Relaxed crystal structures

Ni3PdSe2 (Pmma), relaxed in r2SCAN:
{"group": "Pmma", "cell": {"a": 5.005, "b": 5.821, "c": 5.852}, "sites": [["Ni", "4g", 0, 0.2722, 0], ["Ni", "2f", 0.25, 0.5, 0.6966], ["Pd", "2e", 0.25, 0, 0.3606], ["Se", "2f", 0.25, 0.5, 0.2854], ["Se", "2e", 0.25, 0, 0.7835]]}

Ni3PdAu2 (C2/m), relaxed in r2SCAN:
{"group": "C2/m", "cell": {"a": 4.688, "b": 8.13, "c": 8.85, "beta": 99.36}, "sites": [["Pd", "4i", 0.8447, 0, 0.1148], ["Ni", "8j", 0.8803, 0.329, 0.1127], ["Ni", "4i", 0.6203, 0, 0.3698], ["Au", "8j", 0.6335, 0.3338, 0.3632]]}

Ni11Pd6Au4 (C2/m), relaxed in r2SCAN:
{"group": "C2/m", "cell": {"a": 4.626, "b": 8.048, "c": 15.213, "beta": 97.05}, "sites": [["Ni", "2a", 0, 0, 0], ["Ni", "4g", 0, 0.3328, 0], ["Ni", "4i", 0.7183, 0, 0.1245], ["Ni", "8j", 0.7154, 0.3332, 0.1247], ["Pd", "4i", 0.4373, 0, 0.2632], ["Pd", "8j", 0.4402, 0.3346, 0.2642], ["Ni", "4i", 0.1565, 0, 0.4182], ["Au", "8j", 0.1606, 0.3353, 0.4211]]}

Ni7Pd3Au2 (P-1), relaxed in r2SCAN:
{"group": "P-1", "cell": {"a": 4.853, "b": 4.86, "c": 15.556, "alpha": 81.21, "beta": 98.55, "gamma": 119.9}, "sites": [["Ni", "1a", 0, 0, 0], ["Ni", "1d", 0.5, 0, 0], ["Ni", "1c", 0, 0.5, 0], ["Ni", "1e", 0.5, 0.5, 0], ["Ni", "2i", 0.3757, 0.6222, 0.1339], ["Ni", "2i", 0.8761, 0.622, 0.1339], ["Ni", "2i", 0.3707, 0.1249, 0.1258], ["Ni", "2i", 0.8741, 0.1231, 0.133], ["Pd", "2i", 0.4259, 0.0737, 0.2822], ["Pd", "2i", 0.0965, 0.4047, 0.2771], ["Pd", "2i", 0.7671, 0.7459, 0.277], ["Ni", "2i", 0.1358, 0.0248, 0.4263], ["Au", "2i", 0.4881, 0.6966, 0.4264], ["Au", "2i", 0.8164, 0.3531, 0.4264]]}

Ni3Pd2Ag (P-1), relaxed in r2SCAN:
{"group": "P-1", "cell": {"a": 4.876, "b": 4.876, "c": 15.755, "alpha": 80.83, "beta": 99.31, "gamma": 120.03}, "sites": [["Ni", "1a", 0, 0, 0], ["Ni", "1d", 0.5, 0, 0], ["Ni", "1c", 0, 0.5, 0], ["Ni", "1e", 0.5, 0.5, 0], ["Ni", "2i", 0.3808, 0.6223, 0.1314], ["Ni", "2i", 0.8785, 0.6243, 0.1311], ["Ni", "2i", 0.3781, 0.1245, 0.125], ["Ni", "2i", 0.8781, 0.1198, 0.1315], ["Pd", "2i", 0.4255, 0.0725, 0.2797], ["Ag", "2i", 0.0902, 0.4077, 0.2782], ["Pd", "2i", 0.7535, 0.7381, 0.2742], ["Ag", "2i", 0.1405, 0.0222, 0.4263], ["Pd", "2i", 0.4748, 0.6904, 0.4259], ["Pd", "2i", 0.806, 0.3625, 0.4258]]}

Ni3Pd2Au (P-1), relaxed in r2SCAN:
{"group": "P-1", "cell": {"a": 4.875, "b": 4.871, "c": 16.539, "alpha": 73, "beta": 107.05, "gamma": 119.98}, "sites": [["Ni", "1a", 0, 0, 0], ["Ni", "1d", 0.5, 0, 0], ["Ni", "1c", 0, 0.5, 0], ["Ni", "1e", 0.5, 0.5, 0], ["Ni", "2i", 0.4201, 0.5806, 0.1311], ["Ni", "2i", 0.9151, 0.5845, 0.1238], ["Ni", "2i", 0.4211, 0.0802, 0.1313], ["Ni", "2i", 0.9201, 0.0793, 0.1311], ["Pd", "2i", 0.3518, 0.1549, 0.2731], ["Au", "2i", 0.0229, 0.486, 0.2808], ["Pd", "2i", 0.683, 0.8197, 0.2736], ["Au", "2i", 0.1206, 0.0444, 0.4258], ["Pd", "2i", 0.4548, 0.7175, 0.4259], ["Pd", "2i", 0.782, 0.3831, 0.4257]]}
